Relaxed crystal structures

V2O5 (Pnma), relaxed in r2SCAN+D4:
{"group": "Pnma", "cell": {"a": 9.928, "b": 3.556, "c": 9.939}, "sites": [["V", "4c", 0.0705, 0.25, 0.1051], ["V", "4c", 0.3742, 0.25, 0.0153], ["O", "4c", 0.0711, 0.25, 0.5362], ["O", "4c", 0.2444, 0.25, 0.1404], ["O", "4c", 0.2899, 0.25, 0.8817], ["O", "4c", 0.4362, 0.25, 0.5434], ["O", "4c", 0.4968, 0.25, 0.2546]]}

La3NS3 (Pnma), relaxed in r2SCAN+D4:
{"group": "Pnma", "cell": {"a": 12.208, "b": 4.163, "c": 13.202}, "sites": [["La", "4c", 0.0346, 0.25, 0.1525], ["La", "4c", 0.0945, 0.25, 0.6252], ["La", "4c", 0.2286, 0.25, 0.8701], ["N", "4c", 0.0542, 0.25, 0.7981], ["S", "4c", 0.073, 0.25, 0.3927], ["S", "4c", 0.2666, 0.25, 0.2045], ["S", "4c", 0.3556, 0.25, 0.5021]]}

Nd3N2SeBr (Pnma), relaxed in r2SCAN+D4:
{"group": "Pnma", "cell": {"a": 13.215, "b": 4.108, "c": 12.659}, "sites": [["Nd", "4c", 0.0222, 0.25, 0.1143], ["Nd", "4c", 0.1974, 0.25, 0.8444], ["Nd", "4c", 0.4114, 0.25, 0.1112], ["N", "4c", 0.0527, 0.25, 0.9332], ["N", "4c", 0.3576, 0.25, 0.2726], ["Se", "4c", 0.4348, 0.25, 0.8551], ["Br", "4c", 0.2563, 0.25, 0.5602]]}

La2ZnO4 (Pnma), relaxed in r2SCAN+D4:
{"group": "Pnma", "cell": {"a": 11.364, "b": 3.826, "c": 10.991}, "sites": [["La", "4c", 0.0966, 0.25, 0.1916], ["La", "4c", 0.1126, 0.25, 0.5935], ["Zn", "4c", 0.1911, 0.25, 0.8835], ["O", "4c", 0.0184, 0.25, 0.3926], ["O", "4c", 0.0345, 0.25, 0.8285], ["O", "4c", 0.2548, 0.25, 0.037], ["O", "4c", 0.2807, 0.25, 0.7393]]}

LaZn3As3 (Pnma), relaxed in r2SCAN+D4:
{"group": "Pnma", "cell": {"a": 12.559, "b": 4.088, "c": 11.504}, "sites": [["La", "4c", 0.1624, 0.25, 0.0598], ["Zn", "4c", 0.0507, 0.25, 0.7653], ["Zn", "4c", 0.2215, 0.25, 0.3485], ["Zn", "4c", 0.434, 0.25, 0.9642], ["As", "4c", 0.1383, 0.25, 0.5666], ["As", "4c", 0.3536, 0.25, 0.7632], ["As", "4c", 0.4147, 0.25, 0.3819]]}

Zr3N4 (Pnma), relaxed in r2SCAN+D4:
{"group": "Pnma", "cell": {"a": 9.76, "b": 3.276, "c": 10.798}, "sites": [["Zr", "4c", 0.0691, 0.25, 0.1246], ["Zr", "4c", 0.1069, 0.25, 0.5936], ["Zr", "4c", 0.2314, 0.25, 0.8525], ["N", "4c", 0.0053, 0.25, 0.7742], ["N", "4c", 0.2629, 0.25, 0.2149], ["N", "4c", 0.3567, 0.25, 0.4817], ["N", "4c", 0.397, 0.25, 0.9723]]}

Tb3NS3 (Pnma), relaxed in r2SCAN+D4:
{"group": "Pnma", "cell": {"a": 11.936, "b": 3.835, "c": 12.834}, "sites": [["Tb", "4c", 0.0474, 0.25, 0.1438], ["Tb", "4c", 0.0681, 0.25, 0.6311], ["Tb", "4c", 0.2126, 0.25, 0.8605], ["N", "4c", 0.0357, 0.25, 0.7981], ["S", "4c", 0.0927, 0.25, 0.3996], ["S", "4c", 0.2753, 0.25, 0.1918], ["S", "4c", 0.3665, 0.25, 0.4915]]}

Nd3NSe3 (Pnma), relaxed in r2SCAN+D4:
{"group": "Pnma", "cell": {"a": 12.817, "b": 4.114, "c": 13.469}, "sites": [["Nd", "4c", 0.0406, 0.25, 0.1521], ["Nd", "4c", 0.0717, 0.25, 0.631], ["Nd", "4c", 0.2109, 0.25, 0.8627], ["N", "4c", 0.0423, 0.25, 0.7969], ["Se", "4c", 0.0917, 0.25, 0.3929], ["Se", "4c", 0.2734, 0.25, 0.1906], ["Se", "4c", 0.3678, 0.25, 0.4967]]}

Dy3NSe3 (Pnma), relaxed in r2SCAN+D4:
{"group": "Pnma", "cell": {"a": 12.465, "b": 3.918, "c": 13.089}, "sites": [["Dy", "4c", 0.0446, 0.25, 0.1496], ["Dy", "4c", 0.0609, 0.25, 0.6333], ["Dy", "4c", 0.2019, 0.25, 0.8569], ["N", "4c", 0.0342, 0.25, 0.7967], ["Se", "4c", 0.0984, 0.25, 0.3987], ["Se", "4c", 0.2772, 0.25, 0.1865], ["Se", "4c", 0.3707, 0.25, 0.4933]]}
